Relaxed structures from a DFT study of HO2 adsorbed on hydroxylated α-Al2O3(0001), with 15.3 bridging OH per nm²

They can include metastable forms and reference structures, such as a clean host or a free molecule. Learned potentials proposed many of the starting structures, and made any amorphous part.

The free adsorbate (HO2, net moment 1 μB), relaxed in r2SCAN+rVV10:
3
HO2
O -0.168 0.441 0.059
O 1.002 -0.172 -0.064
H -0.834 -0.27 0.004

A slab (Al49H22O86, net moment 1 μB), relaxed in r2SCAN+rVV10 with the first 35 atoms held:
157
Lattice="12.5758 0 0 -6.2879 10.891 0 0 0 24" pbc="T T F"
Al 0.001 0 5
Al 8.085 1.556 5
Al 3.594 3.112 5
Al -0.897 4.668 5
Al 7.187 6.224 5
Al 2.696 7.78 5
Al -1.796 9.335 5
O 11.002 0.59 5.137
O 1.299 1.069 5.137
O 3.871 1.453 5.137
O 6.511 2.146 5.137
O 9.383 2.625 5.137
O -0.621 3.009 5.137
O 2.019 3.702 5.137
O 4.892 4.181 5.137
O 7.464 4.565 5.137
O -2.472 5.258 5.137
O 0.401 5.737 5.137
O 2.972 6.121 5.137
O 5.612 6.814 5.137
O -4.091 7.293 5.137
O -1.519 7.677 5.137
O 1.121 8.369 5.137
O 3.994 8.848 5.137
O 6.565 9.233 5.137
O -3.37 9.925 5.137
O -0.498 10.404 5.137
O 2.074 10.789 5.137
Al 5.391 1.038 6.002
Al 0.899 2.594 6.002
Al 8.984 4.149 6.002
Al 4.492 5.705 6.002
Al 0.001 7.261 6.002
Al -4.49 8.817 6.002
Al 3.594 10.373 6.002
Al 2.695 0.52 6.28
Al 10.78 2.075 6.28
Al 6.289 3.631 6.282
Al 1.798 5.187 6.281
Al -2.695 6.742 6.281
Al 5.39 8.298 6.282
Al 0.9 9.854 6.28
O 4.275 0.065 7.282
O 6.788 0.558 7.279
O 9.597 0.933 7.278
O -0.217 1.622 7.277
O 2.299 2.115 7.277
O 5.105 2.487 7.282
O 7.868 3.177 7.281
O 10.381 3.671 7.277
O 0.614 4.045 7.278
O 3.378 4.733 7.28
O 5.891 5.226 7.279
O 8.699 5.601 7.279
O -1.114 6.29 7.281
O 1.399 6.782 7.278
O 4.209 7.156 7.279
O 6.971 7.845 7.282
O -3.092 8.34 7.28
O -0.282 8.713 7.279
O 2.479 9.4 7.28
O 4.993 9.893 7.277
O -4.773 10.267 7.28
Al 0 0 8.149
Al -1.794 9.334 8.142
Al 8.086 1.555 8.151
Al 3.592 3.112 8.156
Al -0.898 4.666 8.151
Al 7.188 6.222 8.154
Al 2.699 7.777 8.152
Al 5.387 1.04 8.61
Al 0.894 2.598 8.609
Al 8.979 4.15 8.613
Al 4.491 5.704 8.614
Al 0.002 7.259 8.61
Al -4.494 8.818 8.615
Al 3.592 10.372 8.611
O 8.36 0.12 9.462
O 11.184 0.476 9.464
O 1.104 0.962 9.451
O 3.867 1.667 9.472
O 6.694 2.033 9.469
O 9.196 2.519 9.465
O -0.624 3.233 9.461
O 2.205 3.591 9.461
O 4.706 4.071 9.47
O 7.463 4.789 9.466
O -2.29 5.146 9.468
O 0.214 5.631 9.466
O 2.971 6.343 9.464
O 5.797 6.701 9.469
O 8.301 7.19 9.469
O -1.522 7.898 9.459
O 1.307 8.257 9.465
O 3.808 8.742 9.467
O 6.565 9.456 9.466
O -3.185 9.818 9.481
O -0.684 10.298 9.47
Al 2.67 0.526 10.379
Al 10.78 2.071 10.387
Al 6.291 3.629 10.392
Al 1.799 5.182 10.388
Al -2.696 6.738 10.39
Al 5.392 8.297 10.393
Al 0.91 9.852 10.385
Al 12.553 0.017 10.721
Al 8.065 1.577 10.723
Al 3.571 3.127 10.734
Al -0.921 4.686 10.723
Al 7.163 6.245 10.727
Al 2.676 7.796 10.724
Al -1.802 9.334 10.7
O 6.935 0.444 11.606
H 4.862 0.63 11.603
O 9.604 1.097 11.566
O -0.424 1.543 11.617
O 2.432 1.997 11.572
H 0.327 2.162 11.63
O 5.116 2.645 11.569
O 7.663 3.097 11.628
O -2.049 3.555 11.606
O 0.62 4.212 11.566
O 3.169 4.65 11.63
O 6.037 5.109 11.609
O 8.707 5.776 11.572
O -1.322 6.211 11.624
O 1.547 6.667 11.609
H -0.563 6.818 11.644
O 4.215 7.321 11.569
O 6.762 7.766 11.63
O -2.93 8.239 11.618
O -0.267 8.874 11.558
O 2.273 9.32 11.626
O 5.141 9.78 11.61
O -4.766 10.459 11.586
O -2.169 10.884 11.633
H 8.417 3.709 11.653
H 3.922 5.264 11.655
H 7.51 8.385 11.671
H 3.028 9.933 11.654
H 7.313 0.165 12.443
H -1.666 3.275 12.441
H 6.413 4.832 12.447
H 1.934 6.382 12.441
H -2.549 7.938 12.446
H 5.526 9.51 12.447
H 9.778 1.339 12.475
H 2.574 1.759 12.496
H 5.273 2.879 12.483
H 0.788 4.454 12.477
H 8.87 6.02 12.482
H 4.386 7.57 12.477
H -0.061 9.059 12.473
H -4.671 10.805 12.482
H -2.454 10.701 13.036
O -2.705 10.668 14.062
O 2.536 0.584 14.152

A slab (Al49H22O86, net moment 1 μB), relaxed in r2SCAN+rVV10 with the first 35 atoms held:
157
Lattice="12.5758 0 0 -6.2879 10.891 0 0 0 24" pbc="T T F"
Al 0.001 0 5
Al 8.085 1.556 5
Al 3.594 3.112 5
Al -0.897 4.668 5
Al 7.187 6.224 5
Al 2.696 7.78 5
Al -1.796 9.335 5
O 11.002 0.59 5.137
O 1.299 1.069 5.137
O 3.871 1.453 5.137
O 6.511 2.146 5.137
O 9.383 2.625 5.137
O -0.621 3.009 5.137
O 2.019 3.702 5.137
O 4.892 4.181 5.137
O 7.464 4.565 5.137
O -2.472 5.258 5.137
O 0.401 5.737 5.137
O 2.972 6.121 5.137
O 5.612 6.814 5.137
O -4.091 7.293 5.137
O -1.519 7.677 5.137
O 1.121 8.369 5.137
O 3.994 8.848 5.137
O 6.565 9.233 5.137
O -3.37 9.925 5.137
O -0.498 10.404 5.137
O 2.074 10.789 5.137
Al 5.391 1.038 6.002
Al 0.899 2.594 6.002
Al 8.984 4.149 6.002
Al 4.492 5.705 6.002
Al 0.001 7.261 6.002
Al -4.49 8.817 6.002
Al 3.594 10.373 6.002
Al 2.697 0.519 6.28
Al 10.779 2.075 6.28
Al 6.288 3.631 6.281
Al 1.798 5.187 6.282
Al -2.694 6.743 6.281
Al 5.391 8.297 6.281
Al 0.898 9.854 6.282
O 4.276 0.065 7.281
O 6.789 0.558 7.277
O 9.598 0.934 7.281
O -0.218 1.622 7.279
O 2.297 2.115 7.278
O 5.106 2.488 7.279
O 7.869 3.177 7.28
O 10.383 3.67 7.279
O 0.613 4.043 7.28
O 3.377 4.733 7.281
O 5.89 5.226 7.278
O 8.699 5.6 7.279
O -1.114 6.289 7.28
O 1.399 6.782 7.279
O 4.208 7.157 7.279
O 6.971 7.844 7.279
O -3.092 8.338 7.278
O -0.283 8.712 7.279
O 2.479 9.401 7.282
O 4.991 9.897 7.279
O -4.774 10.268 7.275
Al 0.005 0 8.138
Al 8.083 1.555 8.149
Al 3.595 3.11 8.155
Al -0.898 4.668 8.15
Al 7.187 6.222 8.152
Al 2.697 7.778 8.153
Al -1.795 9.334 8.154
Al 5.384 1.038 8.615
Al 0.899 2.594 8.609
Al 8.979 4.154 8.611
Al 4.489 5.704 8.613
Al -0.002 7.263 8.613
Al -4.49 8.814 8.611
Al 3.591 10.373 8.613
O 8.364 0.123 9.468
O 11.185 0.483 9.479
O 1.11 0.962 9.46
O 3.864 1.675 9.467
O 6.694 2.033 9.466
O 9.196 2.522 9.465
O -0.621 3.225 9.472
O 2.202 3.59 9.467
O 4.705 4.074 9.467
O 7.461 4.788 9.464
O -2.286 5.145 9.467
O 0.216 5.629 9.466
O 2.972 6.345 9.464
O 5.795 6.701 9.467
O 8.299 7.185 9.464
O -1.521 7.899 9.464
O 1.306 8.258 9.469
O 3.808 8.745 9.468
O 6.558 9.451 9.451
O -3.188 9.813 9.467
O -0.682 10.298 9.465
Al 2.697 0.511 10.407
Al 10.768 2.08 10.379
Al 6.287 3.629 10.391
Al 1.803 5.184 10.389
Al -2.693 6.742 10.393
Al 5.388 8.293 10.391
Al 0.9 9.852 10.392
Al 8.06 1.575 10.718
Al 3.571 3.126 10.728
Al -0.914 4.694 10.72
Al 7.165 6.245 10.723
Al 2.672 7.8 10.726
Al -1.818 9.357 10.725
Al 6.284 10.883 10.689
O 6.942 0.445 11.61
O 9.61 1.119 11.587
O -0.374 1.548 11.63
O 2.427 2.005 11.598
H 0.387 2.164 11.59
O 5.113 2.653 11.566
O 7.663 3.097 11.626
O -2.042 3.557 11.601
H 8.405 3.725 11.643
O 0.622 4.207 11.569
O 3.17 4.651 11.627
O 6.036 5.113 11.605
O 8.704 5.766 11.571
O -1.322 6.207 11.629
O 1.547 6.664 11.608
O 4.214 7.33 11.571
O 6.762 7.769 11.622
O -2.948 8.223 11.6
O -0.276 8.878 11.569
O 2.272 9.32 11.63
O 5.151 9.793 11.614
O -4.772 10.441 11.566
O -2.217 10.877 11.624
H 4.819 0.607 11.653
H 3.926 5.262 11.653
H -0.574 6.828 11.659
H 7.511 8.389 11.656
H 3.027 9.93 11.665
H 7.322 0.163 12.445
H 6.407 4.839 12.447
H 1.932 6.388 12.443
H 5.542 9.506 12.443
H 9.679 1.444 12.486
H 2.719 1.729 12.471
H 5.28 2.88 12.48
H -1.705 3.346 12.474
H 0.795 4.461 12.476
H 8.866 6.03 12.476
H 4.383 7.579 12.479
H -2.594 7.97 12.455
H -0.113 9.127 12.478
H -4.708 10.715 12.491
H -0.431 1.172 13.074
O -0.37 0.926 14.083
O 0.853 0.437 14.236

A slab (Al49H22O86, net moment 1 μB), relaxed in r2SCAN+rVV10 with the first 35 atoms held:
157
Lattice="12.5758 0 0 -6.2879 10.891 0 0 0 24" pbc="T T F"
Al 0.001 0 5
Al 8.085 1.556 5
Al 3.594 3.112 5
Al -0.897 4.668 5
Al 7.187 6.224 5
Al 2.696 7.78 5
Al -1.796 9.335 5
O 11.002 0.59 5.137
O 1.299 1.069 5.137
O 3.871 1.453 5.137
O 6.511 2.146 5.137
O 9.383 2.625 5.137
O -0.621 3.009 5.137
O 2.019 3.702 5.137
O 4.892 4.181 5.137
O 7.464 4.565 5.137
O -2.472 5.258 5.137
O 0.401 5.737 5.137
O 2.972 6.121 5.137
O 5.612 6.814 5.137
O -4.091 7.293 5.137
O -1.519 7.677 5.137
O 1.121 8.369 5.137
O 3.994 8.848 5.137
O 6.565 9.233 5.137
O -3.37 9.925 5.137
O -0.498 10.404 5.137
O 2.074 10.789 5.137
Al 5.391 1.038 6.002
Al 0.899 2.594 6.002
Al 8.984 4.149 6.002
Al 4.492 5.705 6.002
Al 0.001 7.261 6.002
Al -4.49 8.817 6.002
Al 3.594 10.373 6.002
Al 2.696 0.518 6.281
Al 10.781 2.075 6.281
Al 6.29 3.631 6.28
Al 1.796 5.187 6.281
Al -2.693 6.744 6.282
Al 5.391 8.3 6.28
Al 0.898 9.853 6.28
O 4.278 0.068 7.279
O 6.791 0.56 7.276
O 9.6 0.932 7.279
O -0.216 1.621 7.28
O 2.298 2.115 7.277
O 5.109 2.493 7.28
O 7.868 3.178 7.285
O 10.381 3.67 7.277
O 0.615 4.044 7.277
O 3.38 4.733 7.282
O 5.893 5.229 7.284
O 8.696 5.598 7.281
O -1.115 6.288 7.277
O 1.4 6.782 7.275
O 4.21 7.155 7.282
O 6.965 7.845 7.281
O -3.095 8.338 7.278
O -0.285 8.712 7.277
O 2.48 9.4 7.279
O 4.993 9.893 7.279
O -4.778 10.268 7.277
Al 8.091 1.551 8.149
Al 3.593 3.108 8.149
Al 7.189 6.228 8.147
Al 2.693 7.778 8.146
Al 0.001 0 8.152
Al -0.898 4.667 8.152
Al -1.796 9.335 8.159
Al 5.388 1.03 8.608
Al 0.895 2.595 8.612
Al 8.988 4.148 8.613
Al 4.488 5.711 8.61
Al -0.009 7.263 8.612
Al -4.491 8.822 8.614
Al 3.594 10.37 8.614
O 8.361 0.116 9.464
O 11.193 0.472 9.468
O 1.118 0.965 9.464
O 3.878 1.691 9.46
O 6.699 2.027 9.463
O 9.2 2.514 9.465
O -0.623 3.231 9.462
O 2.207 3.592 9.465
O 4.716 4.09 9.477
O 7.46 4.784 9.482
O -2.293 5.148 9.465
O 0.213 5.629 9.454
O 2.969 6.342 9.465
O 5.791 6.69 9.494
O 8.285 7.184 9.459
O -1.523 7.902 9.459
O 1.305 8.258 9.458
O 3.812 8.741 9.469
O 6.565 9.449 9.473
O -3.187 9.831 9.452
O -0.684 10.299 9.464
Al 2.71 0.532 10.383
Al 10.791 2.066 10.389
Al 6.293 3.607 10.355
Al 1.78 5.183 10.383
Al -2.689 6.757 10.413
Al 5.393 8.297 10.397
Al 0.89 9.848 10.394
Al -0.001 0.01 10.725
Al 8.072 1.56 10.72
Al 3.578 3.146 10.723
Al -0.929 4.693 10.72
Al 7.197 6.24 10.712
Al 2.66 7.798 10.707
Al -1.827 9.344 10.741
O 6.933 0.448 11.605
H 4.848 0.59 11.637
O 9.61 1.09 11.567
O -0.417 1.531 11.627
O 2.462 2.016 11.611
O 5.13 2.685 11.561
O 7.688 3.103 11.616
O 10.521 3.549 11.596
H 8.48 3.672 11.619
O 0.612 4.207 11.563
O 3.16 4.665 11.623
H 3.843 5.351 11.613
O 8.719 5.783 11.592
O -1.324 6.208 11.608
O 1.536 6.669 11.596
O 4.191 7.327 11.598
O 6.788 7.757 11.609
O -2.948 8.222 11.599
H -3.854 8.565 11.643
O -0.277 8.875 11.552
O 2.272 9.317 11.623
O 5.147 9.776 11.614
H 3.016 9.942 11.638
O -4.74 10.452 11.572
O -2.21 10.889 11.614
H 0.328 2.155 11.658
H -0.594 6.844 11.673
O 6.14 5.103 11.75
H 6.78 4.628 12.304
H 7.288 0.159 12.449
H 2.855 1.724 12.437
H -1.697 3.298 12.45
H 8.937 6.188 12.436
H 1.895 6.406 12.447
H 9.782 1.329 12.477
H 5.295 2.919 12.474
H 0.778 4.463 12.47
H 6.476 7.593 12.512
H 4.221 7.709 12.479
H -0.15 9.041 12.485
H 5.492 9.579 12.487
H -4.591 10.725 12.477
H 5.364 5.648 12.999
O 5.08 5.918 13.952
O 5.61 7.114 14.148
